Relaxed crystal structures

Sr5Ge3 (I4/mcm), relaxed in PBE:
{"group": "I4/mcm", "cell": {"a": 8.163, "c": 15.963}, "sites": [["Sr", "4c", 0, 0, 0], ["Sr", "16l", 0.1782, 0.6782, 0.1409], ["Ge", "4a", 0, 0, 0.25], ["Ge", "8h", 0.3863, 0.8863, 0]]}

La5Si3 (I4/mcm), relaxed in PBE:
{"group": "I4/mcm", "cell": {"a": 8.016, "c": 13.914}, "sites": [["La", "4c", 0, 0, 0], ["La", "16l", 0.179, 0.679, 0.1471], ["Si", "4a", 0, 0, 0.25], ["Si", "8h", 0.3871, 0.8871, 0]]}

La5Pt2Bi (I4/mcm), relaxed in PBE:
{"group": "I4/mcm", "cell": {"a": 8.319, "c": 14.13}, "sites": [["La", "4c", 0, 0, 0], ["La", "16l", 0.1558, 0.6558, 0.136], ["Bi", "4a", 0, 0, 0.25], ["Pt", "8h", 0.3585, 0.8585, 0]]}

La5Pt2As (I4/mcm), relaxed in PBE:
{"group": "I4/mcm", "cell": {"a": 8.247, "c": 13.305}, "sites": [["La", "4c", 0, 0, 0], ["La", "16l", 0.1616, 0.6616, 0.1426], ["As", "4a", 0, 0, 0.25], ["Pt", "8h", 0.3654, 0.8654, 0]]}

La5Pt2Te (I4/mcm), relaxed in PBE:
{"group": "I4/mcm", "cell": {"a": 8.291, "c": 14.05}, "sites": [["La", "4c", 0, 0, 0], ["La", "16l", 0.1525, 0.6525, 0.1365], ["Te", "4a", 0, 0, 0.25], ["Pt", "8h", 0.3523, 0.8523, 0]]}

Tb5Pt2Bi (I4/mcm), relaxed in PBE:
{"group": "I4/mcm", "cell": {"a": 7.894, "c": 13.714}, "sites": [["Tb", "4c", 0, 0, 0], ["Tb", "16l", 0.1564, 0.6564, 0.1359], ["Bi", "4a", 0, 0, 0.25], ["Pt", "8h", 0.3622, 0.8622, 0]]}

Ca4LaAs3 (I4/mcm), relaxed in PBE:
{"group": "I4/mcm", "cell": {"a": 8.176, "c": 13.368}, "sites": [["La", "4c", 0, 0, 0], ["Ca", "16l", 0.1515, 0.6515, 0.1436], ["As", "4a", 0, 0, 0.25], ["As", "8h", 0.3451, 0.8451, 0]]}

Ca4LaSbAs2 (I4/mcm), relaxed in PBE:
{"group": "I4/mcm", "cell": {"a": 8.241, "c": 13.798}, "sites": [["La", "4c", 0, 0, 0], ["Ca", "16l", 0.1497, 0.6497, 0.1399], ["Sb", "4a", 0, 0, 0.25], ["As", "8h", 0.3433, 0.8433, 0]]}

LiSr4As2Te (I4/mcm), relaxed in PBE:
{"group": "I4/mcm", "cell": {"a": 8.387, "c": 14.843}, "sites": [["Li", "4c", 0, 0, 0], ["Sr", "16l", 0.1542, 0.6542, 0.1274], ["Te", "4a", 0, 0, 0.25], ["As", "8h", 0.3449, 0.8449, 0]]}

NaSr4As2Te (I4/mcm), relaxed in PBE:
{"group": "I4/mcm", "cell": {"a": 8.53, "c": 14.758}, "sites": [["Na", "4c", 0, 0, 0], ["Sr", "16l", 0.1535, 0.6535, 0.1273], ["Te", "4a", 0, 0, 0.25], ["As", "8h", 0.3463, 0.8463, 0]]}

Nd5As2Te (I4/mcm), relaxed in PBE:
{"group": "I4/mcm", "cell": {"a": 7.993, "c": 14.097}, "sites": [["Nd", "4c", 0, 0, 0], ["Nd", "16l", 0.1537, 0.6537, 0.1409], ["Te", "4a", 0, 0, 0.25], ["As", "8h", 0.3499, 0.8499, 0]]}

La5As2Te (I4/mcm), relaxed in PBE:
{"group": "I4/mcm", "cell": {"a": 8.156, "c": 14.35}, "sites": [["La", "4c", 0, 0, 0], ["La", "16l", 0.1476, 0.6476, 0.1404], ["Te", "4a", 0, 0, 0.25], ["As", "8h", 0.3457, 0.8457, 0]]}

CaLa4As2Te (I4/mcm), relaxed in PBE:
{"group": "I4/mcm", "cell": {"a": 7.988, "c": 14.587}, "sites": [["Ca", "4c", 0, 0, 0], ["La", "16l", 0.1425, 0.6425, 0.1411], ["Te", "4a", 0, 0, 0.25], ["As", "8h", 0.3399, 0.8399, 0]]}

SrLa4As2Te (I4/mcm), relaxed in PBE:
{"group": "I4/mcm", "cell": {"a": 8.213, "c": 14.404}, "sites": [["Sr", "4c", 0, 0, 0], ["La", "16l", 0.1434, 0.6434, 0.1413], ["Te", "4a", 0, 0, 0.25], ["As", "8h", 0.344, 0.844, 0]]}
